Relaxed crystal structures

BaMg11Au (C2/m), relaxed in r2SCAN:
{"group": "C2/m", "cell": {"a": 5.762, "b": 14.752, "c": 7.838, "beta": 109.54}, "sites": [["Ba", "2a", 0, 0, 0], ["Mg", "2c", 0, 0, 0.5], ["Mg", "4e", 0.25, 0.25, 0], ["Mg", "8j", 0.0999, 0.3923, 0.2321], ["Mg", "8j", 0.1765, 0.1748, 0.361], ["Au", "2d", 0, 0.5, 0.5]]}

BaMg5Au2 (Immm), relaxed in r2SCAN:
{"group": "Immm", "cell": {"a": 4.415, "b": 8.251, "c": 10.892}, "sites": [["Ba", "2a", 0, 0, 0], ["Mg", "2d", 0.5, 0, 0.5], ["Mg", "8l", 0, 0.1844, 0.3359], ["Au", "4j", 0.5, 0, 0.253]]}

TmMg3Au2 (Pmc21), relaxed in r2SCAN:
{"group": "Pmc2_1", "cell": {"a": 4.225, "b": 8.443, "c": 7.002}, "sites": [["Tm", "2a", 0, 0.0806, 0], ["Mg", "2a", 0, 0.318, 0.3895], ["Mg", "2b", 0.5, 0.1998, 0.6716], ["Mg", "2b", 0.5, 0.4195, 0.0648], ["Au", "2a", 0, 0.3771, 0.7789], ["Au", "2b", 0.5, 0.1175, 0.2867]]}

TmMg3Au2 (P-62m), relaxed in r2SCAN:
{"group": "P-62m", "cell": {"a": 7.276, "c": 8.098}, "sites": [["Tm", "3f", 0.5923, 0, 0], ["Mg", "3g", 0.5927, 0, 0.5], ["Mg", "6i", 0.2544, 0, 0.263], ["Au", "4h", "1/3", "2/3", 0.2577], ["Au", "1a", 0, 0, 0], ["Au", "1b", 0, 0, 0.5]]}

TmMg3Au2 (P21/c), no spin, relaxed in r2SCAN:
{"group": "P2_1/c", "cell": {"a": 8.308, "b": 8.504, "c": 7.059, "beta": 90.09}, "sites": [["Tm", "4e", 0.871, 0.827, 0.9656], ["Mg", "4e", 0.3762, 0.83, 0.9669], ["Mg", "4e", 0.8637, 0.0639, 0.3608], ["Mg", "4e", 0.3851, 0.0578, 0.3561], ["Au", "4e", 0.8749, 0.1264, 0.7478], ["Au", "4e", 0.3778, 0.1393, 0.7441]]}

BaMg5Au3 (Cmcm), relaxed in r2SCAN:
{"group": "Cmcm", "cell": {"a": 4.364, "b": 14.361, "c": 13.602}, "sites": [["Ba", "4c", 0, 0.1646, 0.25], ["Mg", "4a", 0, 0, 0], ["Mg", "8f", 0, 0.1986, 0.5596], ["Mg", "8f", 0, 0.4417, 0.1442], ["Au", "4c", 0, 0.8778, 0.25], ["Au", "8f", 0, 0.3853, 0.547]]}

Mg3Au2Zn (P-3m1), relaxed in r2SCAN:
{"group": "P-3m1", "cell": {"a": 4.617, "c": 5.67}, "sites": [["Zn", "1a", 0, 0, 0], ["Au", "2d", "1/3", "2/3", 0.2988], ["Mg", "1b", 0, 0, 0.5], ["Mg", "2d", "1/3", "2/3", 0.8114]]}

CaMg4Au2 (P42/mnm), relaxed in r2SCAN:
{"group": "P4_2/mnm", "cell": {"a": 8.31, "c": 4.445}, "sites": [["Ca", "2a", 0, 0, 0], ["Mg", "8i", 0.1627, 0.5882, 0], ["Au", "4f", 0.2777, 0.2777, 0]]}
